Relaxed surfaces of CoZn (Pnma)

Miller indices refer to the conventional cell with roughly a = 4.4 Å, b = 4.1 Å, c = 5.1 Å. A slab's termination, or an adsorbate's site, needn't be the most stable one. Unless it was free, the lattice is the bulk crystal's, which may come from another functional.

A (100) slab (12 Co and 12 Zn atoms, net moment 15.5 μB), relaxed in PBEsol:
24
Lattice="4.1314 0 0 0 5.1188 0 0 0 25.7031" pbc="T T F"
Zn 3.099 4.396 6.949
Co 3.099 1.928 7.343
Zn 1.033 0.578 7.542
Co 1.033 3.114 7.73
Co 3.099 0.659 9.25
Zn 3.099 3.261 9.294
Co 1.033 4.506 9.826
Zn 1.033 1.905 9.912
Zn 3.099 4.529 11.411
Co 3.099 1.952 11.481
Co 1.033 3.219 12.029
Zn 1.033 0.666 12.12
Zn 3.099 3.226 13.583
Co 3.099 0.66 13.674
Co 1.033 4.511 14.222
Zn 1.033 1.97 14.292
Zn 3.099 4.464 15.791
Co 3.099 1.946 15.877
Zn 1.033 0.701 16.409
Co 1.033 3.219 16.453
Co 3.099 0.555 17.973
Zn 3.099 3.137 18.161
Co 1.033 4.487 18.36
Zn 1.033 1.837 18.754

A (010) slab (12 Co and 12 Zn atoms, net moment 15.5 μB), relaxed in PBEsol:
24
Lattice="4.3766 0 0 0 5.1188 0 0 0 24.3484" pbc="T T F"
Zn 1.907 0.613 6.846
Zn 4.095 1.947 6.846
Co 1.951 3.221 7.131
Co 4.139 4.457 7.131
Co 0.32 0.638 9.017
Co 2.508 1.921 9.017
Zn 0.374 3.171 9.105
Zn 2.562 4.508 9.105
Zn 1.813 0.649 11.136
Zn 4.001 1.91 11.136
Co 1.896 3.199 11.151
Co 4.085 4.479 11.151
Co 0.292 0.64 13.198
Co 2.48 1.919 13.198
Zn 0.375 3.209 13.212
Zn 2.564 4.47 13.212
Zn 1.814 0.611 15.244
Zn 4.002 1.948 15.244
Co 1.869 3.198 15.331
Co 4.057 4.48 15.331
Co 0.237 0.662 17.217
Co 2.426 1.898 17.217
Zn 0.282 3.172 17.503
Zn 2.47 4.506 17.503

A (210) slab (24 Co and 24 Zn atoms, net moment 31 μB), relaxed in PBEsol:
48
Lattice="5.1188 0 0 0 9.3502 0 0 0 24.136" pbc="T T F"
Zn 4.397 3.764 6.975
Zn 3.281 8.439 6.975
Zn 1.961 1.362 7.149
Zn 0.598 6.037 7.149
Co 1.839 3.883 7.216
Co 0.72 8.559 7.216
Co 4.542 1.191 7.571
Co 3.137 5.866 7.571
Co 0.611 2.817 8.873
Co 1.948 7.492 8.873
Zn 3.165 2.758 8.999
Zn 4.513 7.433 8.999
Co 3.245 0.233 9.367
Zn 0.72 0.307 9.384
Co 4.433 4.908 9.367
Zn 1.839 4.983 9.384
Co 1.935 1.81 10.9
Zn 4.484 1.769 10.94
Zn 3.194 6.444 10.94
Co 0.624 6.485 10.9
Zn 0.624 3.928 11.258
Co 3.193 3.911 11.308
Zn 1.936 8.603 11.258
Co 4.485 8.586 11.308
Co 0.634 0.764 12.828
Co 1.926 5.439 12.828
Zn 3.183 0.747 12.878
Zn 4.495 5.422 12.878
Zn 1.925 2.906 13.196
Co 4.495 2.865 13.236
Co 3.183 7.54 13.236
Zn 0.635 7.581 13.196
Co 0.686 4.442 14.769
Zn 3.279 4.368 14.752
Zn 4.399 9.043 14.752
Co 1.874 9.117 14.769
Zn 0.605 1.917 15.137
Zn 1.954 6.592 15.137
Co 3.171 1.858 15.263
Co 4.508 6.534 15.263
Co 1.982 3.484 16.566
Co 0.577 8.159 16.566
Co 4.398 0.792 16.92
Co 3.28 5.467 16.92
Zn 4.52 3.313 16.987
Zn 3.158 7.988 16.987
Zn 1.838 0.912 17.161
Zn 0.722 5.587 17.161

A (102) slab (20 Co and 20 Zn atoms, net moment 26.1 μB), relaxed in PBEsol:
40
Lattice="4.1314 0 0 0 10.14 0 0 0 23.6702" pbc="T T F"
Zn 1.033 1.362 7.017
Zn 1.033 3.905 6.984
Co 1.033 6.35 7.286
Co 1.033 8.913 7.334
Zn 3.099 7.637 7.511
Zn 3.099 0.086 7.592
Co 3.099 5.176 7.796
Co 3.099 2.741 7.873
Co 1.033 2.513 9.201
Co 1.033 10.133 9.222
Zn 1.033 5.071 9.325
Zn 1.033 7.633 9.362
Zn 3.099 1.282 9.951
Zn 3.099 3.823 10.029
Co 3.099 6.415 9.985
Co 3.099 8.961 9.993
Co 1.033 3.759 11.442
Zn 1.033 1.297 11.461
Co 1.033 6.289 11.481
Zn 1.033 8.911 11.506
Co 3.099 0.073 12.189
Co 3.099 2.603 12.228
Zn 3.099 5.065 12.21
Zn 3.099 7.591 12.164
Zn 1.033 2.539 13.642
Zn 1.033 5.08 13.72
Co 1.033 7.541 13.677
Co 1.033 10.087 13.685
Zn 3.099 1.291 14.345
Zn 3.099 8.869 14.308
Co 3.099 6.369 14.448
Co 3.099 3.849 14.47
Co 1.033 3.621 15.797
Co 1.033 1.186 15.874
Zn 1.033 6.276 16.078
Zn 1.033 8.865 16.159
Co 3.099 7.589 16.336
Co 3.099 0.012 16.384
Zn 3.099 2.457 16.686
Zn 3.099 5 16.653
